Relaxed structures from a DFT study of gaseous NbFCl2; name: dichlorofluoroniobium

They can include metastable forms and fragments. An ion may have rearranged or come apart. Learned potentials proposed many of the starting structures.

The neutral form of NbFCl2 (2 Cl, 1 F and 1 Nb atoms, triplet), relaxed in ωB97X-D3(BJ):
4
pbc="F F F"
Nb 0.042 -0.18 0.015
F 0.465 -1.977 0.088
Cl -1.983 0.639 -0.679
Cl 1.475 1.518 0.576

The cation of NbFCl2 (2 Cl, 1 F and 1 Nb atoms, charge +1, doublet), relaxed in ωB97X-D3(BJ):
4
pbc="F F F"
Nb 0.096 -0.151 -0.162
F 0.277 -1.818 0.494
Cl -1.881 0.559 -0.773
Cl 1.508 1.41 0.441

The anion of NbFCl2 (2 Cl, 1 F and 1 Nb atoms, charge -1, quartet), relaxed in ωB97X-D3(BJ):
4
pbc="F F F"
Nb 0.016 -0.062 -0.004
F 0.527 -1.945 -0.111
Cl -2.237 0.513 -0.646
Cl 1.694 1.494 0.761
